Relaxed surfaces of Ni13O14 (R-3)

Miller indices refer to the conventional cell with roughly a = 7.7 Å, c = 14.3 Å. A slab's termination, or an adsorbate's site, needn't be the most stable one. Unless it was free, the lattice is the bulk crystal's, which may come from another functional.

A (2-1-13) slab (52 Ni and 56 O atoms), relaxed in r2SCAN:
108
Lattice="6.5364 0 0 1.9581 12.5932 0 0 0 25.8004" pbc="T T F"
O 1.782 4.79 7.04
Ni 6.56 5.37 7.174
O 4.722 6.072 7.251
Ni 2.763 6.374 7.335
O 7.051 7.255 7.522
Ni 5.255 7.829 7.64
O 5.853 9.635 7.644
O 3.377 8.303 7.78
Ni 7.788 9.059 7.846
Ni 3.968 10.27 8.053
O 1.952 10.9 8.103
Ni 6.501 11.461 8.269
O 4.579 12.169 8.318
Ni 0.661 0.206 8.442
O 5.219 0.816 8.637
Ni 3.251 1.486 8.645
O 1.286 2.104 8.718
Ni 5.866 2.753 8.8
Ni 1.976 4.038 8.824
O 3.913 3.377 8.943
O 6.489 4.699 9.078
Ni 4.545 5.343 9.188
O 2.582 6.009 9.327
Ni 7.179 6.748 9.484
O 5.117 7.239 9.606
Ni 3.345 7.995 9.701
O 1.529 8.554 9.777
O 3.828 9.966 10.032
Ni 1.929 10.555 10.135
O 6.599 11.395 10.272
Ni 4.595 11.806 10.351
O 2.628 12.487 10.459
Ni 5.237 0.57 10.585
O 3.239 1.176 10.661
Ni 1.274 1.838 10.788
O 5.841 2.397 10.752
Ni 3.927 3.092 10.976
O 1.911 3.769 11.039
Ni 6.51 4.35 11.184
O 4.579 5.026 11.273
Ni 2.603 5.679 11.362
O 7.171 6.315 11.464
Ni 5.238 7.009 11.601
O 3.268 7.645 11.631
Ni 7.794 8.306 11.784
Ni 3.952 9.568 12.006
O 5.864 8.908 12.073
O 1.972 10.225 12.173
Ni 6.51 10.807 12.245
O 4.562 11.499 12.402
O 5.167 0.105 12.493
Ni 2.583 12.218 12.505
Ni 3.329 0.861 12.707
O 1.463 1.439 12.798
O 3.749 2.832 13.003
Ni 1.883 3.41 13.093
O 6.582 4.166 13.307
Ni 4.588 4.646 13.296
O 2.608 5.365 13.399
Ni 7.197 6.057 13.555
O 5.199 6.64 13.627
O 1.306 7.956 13.727
Ni 3.219 7.297 13.795
Ni 5.913 8.559 14.017
O 3.903 9.22 14.17
Ni 1.933 9.856 14.2
O 6.536 10.55 14.336
Ni 4.567 11.186 14.438
O 2.592 11.838 14.527
Ni 7.197 12.514 14.617
O 3.302 0.502 14.762
Ni 1.285 1.18 14.825
O 5.908 1.874 15.048
Ni 3.938 2.434 15.013
O 1.973 3.095 15.14
Ni 6.511 3.701 15.216
O 4.542 4.378 15.342
Ni 2.576 5.058 15.449
O 7.108 5.47 15.529
Ni 5.242 6.309 15.666
O 3.343 6.899 15.768
O 5.641 8.311 16.023
Ni 3.826 8.869 16.1
O 2.054 9.625 16.194
Ni 6.528 10.117 16.316
O 4.589 10.856 16.473
Ni 2.626 11.522 16.612
O 7.218 12.165 16.722
O 1.299 0.894 16.857
Ni 3.237 0.233 16.977
Ni 5.883 1.518 17
O 3.927 2.167 17.083
Ni 1.961 2.786 17.155
O 6.53 3.455 17.163
Ni 4.551 4.065 17.358
O 2.591 4.695 17.482
Ni 7.206 5.403 17.532
O 5.219 5.965 17.697
Ni 3.203 6.595 17.748
Ni 5.919 7.806 17.954
O 3.794 8.562 18.02
O 1.318 7.229 18.157
Ni 1.916 9.036 18.16
O 6.656 9.609 18.279
Ni 4.408 10.49 18.465
O 2.449 10.793 18.55
Ni 7.147 11.494 18.626
O 5.388 12.075 18.76

A (10-11) slab (26 Ni and 28 O atoms, net moment 0.1 μB), relaxed in r2SCAN:
54
Lattice="6.5364 0 0 -1.9581 6.2362 0 0 0 25.6154" pbc="T T F"
O 0.092 2.279 7.125
Ni 0.148 4.171 7.265
O 0.202 6.136 7.465
Ni 1.932 1.9 7.579
O 2.033 4.117 7.886
Ni 2.012 6.13 8.089
O 3.917 1.91 8.295
Ni 3.89 3.974 8.506
O 3.867 6.032 8.737
Ni 5.894 1.881 8.799
O -0.699 3.925 9.092
Ni -0.672 5.985 9.28
O 1.261 1.8 9.514
Ni 1.322 3.848 9.791
O 1.305 5.898 10.017
Ni 3.293 1.71 10.253
O 3.282 3.764 10.437
O 5.306 1.68 10.617
Ni 3.268 5.861 10.681
Ni 5.221 3.677 11.105
O -1.291 5.762 11.272
Ni 0.593 1.575 11.511
O 0.651 3.635 11.72
Ni 0.702 5.74 11.971
O 2.489 1.532 12.105
Ni 2.647 3.505 12.392
O 2.619 5.47 12.58
O 4.58 3.642 13.035
Ni 4.551 5.607 13.223
O 0.131 1.343 13.511
Ni -0.04 3.371 13.645
O 0.011 5.477 13.896
Ni 2.027 1.3 14.105
O 1.953 3.35 14.344
Ni 1.977 5.434 14.51
Ni 3.93 3.25 14.935
O 3.85 1.195 14.998
O 3.916 5.347 15.178
Ni 5.863 1.166 15.363
O -0.643 3.214 15.599
Ni -0.66 5.263 15.825
O 1.359 1.075 16.101
Ni 1.334 3.126 16.335
O 1.361 5.186 16.524
Ni 3.262 0.994 16.816
O 3.331 3.08 16.878
Ni 3.308 5.137 17.109
O 5.24 0.965 17.32
Ni 5.186 2.981 17.526
O -1.371 4.994 17.729
Ni 0.688 0.975 18.036
O 0.46 2.975 18.15
Ni 0.514 4.941 18.35
O 2.528 0.596 18.491
